Relaxed crystal structures

MgZn3S4 (Pmn21), relaxed in r2SCAN:
{"group": "Pmn2_1", "cell": {"a": 7.717, "b": 6.682, "c": 6.307}, "sites": [["Mg", "2a", 0, 0.8348, 0], ["Zn", "2a", 0, 0.172, 0.502], ["Zn", "4b", 0.251, 0.3349, 0.0008], ["S", "2a", 0, 0.8373, 0.3881], ["S", "2a", 0, 0.1788, 0.8727], ["S", "4b", 0.2433, 0.3378, 0.3719]]}
